Relaxed structures from a DFT study of octafluorocyclobutane adsorbed on bare rutile TiO2(110)

They can include metastable forms and reference structures, such as a clean host or a free molecule. Learned potentials proposed many of the starting structures, and made any amorphous part.

A slab (C4F8H12O78Ti36), relaxed in r2SCAN+rVV10 with the first 54 atoms held:
138
Lattice="10.9719 0 0 3.3121 10.4601 0 0 0 31" pbc="T T F"
H 0.693 0.504 5
H 3.074 2.247 5
H 5.455 3.991 5
H 7.835 5.734 5
H 10.216 7.477 5
H 12.597 9.221 5
H 6.201 1.511 5.433
O 2.484 1.582 5.391
O 4.865 3.325 5.391
H 8.581 3.255 5.433
H 10.962 4.998 5.433
O 7.245 5.068 5.391
H 2.371 6.741 5.433
O 9.626 6.812 5.391
H 4.751 8.485 5.433
O 12.007 8.555 5.391
H 7.132 10.228 5.433
O 3.415 10.299 5.391
O 6.676 0.872 6.001
O 9.057 2.615 6.001
O 11.438 4.358 6.001
O 2.846 6.102 6.001
O 5.227 7.845 6.001
O 7.608 9.588 6.001
Ti 0 0 7.27
Ti 5.486 0 7.27
O 9.032 0.152 7.27
O 4.321 1.591 7.27
Ti 2.381 1.743 7.27
Ti 7.867 1.743 7.27
O 11.413 1.895 7.27
O 6.701 3.335 7.27
Ti 4.761 3.487 7.27
Ti 10.247 3.487 7.27
O 2.821 3.639 7.27
O 9.082 5.078 7.27
Ti 1.656 5.23 7.27
Ti 7.142 5.23 7.27
O 5.202 5.382 7.27
O 11.463 6.821 7.27
Ti 4.037 6.973 7.27
Ti 9.523 6.973 7.27
O 7.583 7.125 7.27
O 2.871 8.565 7.27
Ti 6.417 8.717 7.27
Ti 11.903 8.717 7.27
O 9.963 8.869 7.27
O 5.252 10.308 7.27
O 6.676 0.872 8.538
O 9.057 2.615 8.538
O 11.438 4.358 8.538
O 2.846 6.102 8.538
O 5.227 7.845 8.538
O 7.608 9.588 8.538
O 2.402 1.732 9.307
O 4.782 3.475 9.308
O 7.161 5.217 9.307
O 9.544 6.962 9.306
O 11.926 8.706 9.309
O 3.33 10.446 9.309
Ti 1.229 0.831 10.466
Ti 3.611 2.575 10.468
Ti 5.993 4.319 10.469
Ti 8.375 6.064 10.464
Ti 10.757 7.808 10.47
Ti 13.133 9.548 10.478
O 8.643 0.693 10.559
O 4.738 1.029 10.562
O 11.024 2.437 10.552
O 7.12 2.773 10.561
O 2.433 4.178 10.551
O 9.502 4.517 10.561
O 4.814 5.922 10.551
O 11.882 6.259 10.565
O 7.196 7.666 10.55
O 3.291 8.003 10.571
O 9.575 9.41 10.554
O 5.672 9.746 10.563
Ti 6.707 0.838 10.686
Ti 9.09 2.582 10.685
Ti 11.47 4.324 10.688
Ti 2.88 6.066 10.686
Ti 5.261 7.81 10.685
Ti 7.64 9.555 10.688
O 0.023 0 11.843
O 2.397 1.738 11.846
O 4.776 3.479 11.848
O 7.157 5.223 11.847
O 9.534 6.964 11.842
O 11.912 8.705 11.845
O 6.684 0.863 12.529
O 9.075 2.61 12.527
O 11.46 4.338 12.533
O 2.872 6.069 12.529
O 5.26 7.821 12.528
O 7.627 9.572 12.533
Ti 2.397 1.731 13.641
Ti 4.777 3.474 13.642
Ti 7.161 5.22 13.641
Ti 9.54 6.963 13.636
Ti 11.923 8.706 13.65
Ti 3.327 10.447 13.641
O 9.077 0.108 13.906
O 11.446 6.842 13.942
O 2.869 8.586 13.895
O 4.312 1.62 13.968
Ti 7.883 1.737 14.004
O 11.465 1.845 13.966
O 6.689 3.362 13.966
Ti 10.268 3.474 14.016
O 2.872 3.588 13.976
O 9.068 5.103 13.963
Ti 1.675 5.22 14.018
O 5.249 5.328 13.974
Ti 4.06 6.957 14.005
O 7.627 7.07 13.972
Ti 6.436 8.707 14.017
O 10.004 8.812 13.951
O 5.245 10.338 13.957
Ti 8.818 10.447 14.018
O 6.715 0.842 15.081
O 9.08 2.589 15.076
O 11.454 4.35 15.081
O 2.852 6.118 15.081
O 5.231 7.845 15.077
O 7.627 9.576 15.081
F 12.074 8.8 16.108
F 13.861 10.108 16.312
C 12.907 9.422 16.972
F 9.047 1.148 17.945
F 3.836 8.254 17.996
C 13.51 8.507 18.092
C 12.202 10.297 18.065
F 12.812 7.375 18.224
F 10.91 9.979 18.184
C 13.085 9.585 19.157
F 14.121 10.347 19.53
F 12.437 9.128 20.224

A slab (C4F8H12O78Ti36), relaxed in r2SCAN+rVV10 with the first 54 atoms held:
138
Lattice="10.9719 0 0 3.3121 10.4601 0 0 0 31" pbc="T T F"
H 0.693 0.504 5
H 3.074 2.247 5
H 5.455 3.991 5
H 7.835 5.734 5
H 10.216 7.477 5
H 12.597 9.221 5
H 6.201 1.511 5.433
O 2.484 1.582 5.391
O 4.865 3.325 5.391
H 8.581 3.255 5.433
H 10.962 4.998 5.433
O 7.245 5.068 5.391
H 2.371 6.741 5.433
O 9.626 6.812 5.391
H 4.751 8.485 5.433
O 12.007 8.555 5.391
H 7.132 10.228 5.433
O 3.415 10.299 5.391
O 6.676 0.872 6.001
O 9.057 2.615 6.001
O 11.438 4.358 6.001
O 2.846 6.102 6.001
O 5.227 7.845 6.001
O 7.608 9.588 6.001
Ti 0 0 7.27
Ti 5.486 0 7.27
O 9.032 0.152 7.27
O 4.321 1.591 7.27
Ti 2.381 1.743 7.27
Ti 7.867 1.743 7.27
O 11.413 1.895 7.27
O 6.701 3.335 7.27
Ti 4.761 3.487 7.27
Ti 10.247 3.487 7.27
O 2.821 3.639 7.27
O 9.082 5.078 7.27
Ti 1.656 5.23 7.27
Ti 7.142 5.23 7.27
O 5.202 5.382 7.27
O 11.463 6.821 7.27
Ti 4.037 6.973 7.27
Ti 9.523 6.973 7.27
O 7.583 7.125 7.27
O 2.871 8.565 7.27
Ti 6.417 8.717 7.27
Ti 11.903 8.717 7.27
O 9.963 8.869 7.27
O 5.252 10.308 7.27
O 6.676 0.872 8.538
O 9.057 2.615 8.538
O 11.438 4.358 8.538
O 2.846 6.102 8.538
O 5.227 7.845 8.538
O 7.608 9.588 8.538
O 2.398 1.729 9.309
O 4.782 3.475 9.307
O 7.162 5.218 9.308
O 9.542 6.96 9.307
O 11.925 8.706 9.306
O 3.334 10.449 9.309
Ti 1.228 0.833 10.478
Ti 3.608 2.576 10.466
Ti 5.99 4.321 10.468
Ti 8.372 6.065 10.469
Ti 10.755 7.809 10.464
Ti 13.137 9.554 10.472
O 8.643 0.693 10.555
O 4.74 1.029 10.563
O 11.024 2.436 10.559
O 7.119 2.773 10.562
O 2.433 4.18 10.552
O 9.501 4.517 10.561
O 4.813 5.922 10.551
O 11.882 6.261 10.561
O 7.195 7.666 10.552
O 3.291 8.002 10.565
O 9.576 9.41 10.551
O 5.671 9.746 10.57
Ti 6.707 0.839 10.689
Ti 9.087 2.583 10.687
Ti 11.469 4.327 10.684
Ti 2.878 6.069 10.688
Ti 5.259 7.811 10.687
Ti 7.64 9.555 10.686
O 2.403 1.743 11.843
O 4.778 3.48 11.847
O 7.157 5.223 11.848
O 9.537 6.966 11.846
O 11.914 8.707 11.841
O 3.321 10.449 11.847
O 6.694 0.857 12.533
O 9.065 2.607 12.529
O 11.455 4.352 12.527
O 2.867 6.081 12.532
O 5.252 7.814 12.529
O 7.638 9.565 12.529
Ti 2.395 1.731 13.639
Ti 4.778 3.474 13.642
Ti 7.157 5.218 13.643
Ti 9.541 6.964 13.641
Ti 11.92 8.706 13.635
Ti 3.33 10.449 13.652
O 9.07 0.095 13.948
O 11.457 1.851 13.912
O 2.853 8.584 13.94
O 5.25 10.332 13.902
O 4.312 1.621 13.959
Ti 7.886 1.731 14.018
O 6.693 3.364 13.969
Ti 10.263 3.481 14.004
O 2.873 3.589 13.966
O 9.069 5.105 13.967
Ti 1.675 5.218 14.016
O 5.251 5.331 13.975
O 11.447 6.846 13.962
Ti 4.054 6.963 14.017
O 7.629 7.072 13.974
Ti 6.439 8.702 14.007
O 10.007 8.814 13.971
Ti 8.815 10.45 14.018
O 6.695 0.859 15.082
O 9.097 2.584 15.081
O 11.458 4.334 15.075
O 2.862 6.094 15.081
O 5.232 7.859 15.081
O 7.611 9.587 15.079
F 0.128 0.026 16.094
F 1.864 1.38 16.379
C 0.877 0.705 16.994
F 11.174 2.91 17.842
F 9.751 1.252 18.031
C 11.041 1.601 17.996
F 6.027 10.079 18.204
C 4.72 10.305 18.192
F 4.038 9.163 18.313
C 0.881 0.952 19.179
F 1.87 1.752 19.596
F 0.166 0.52 20.212
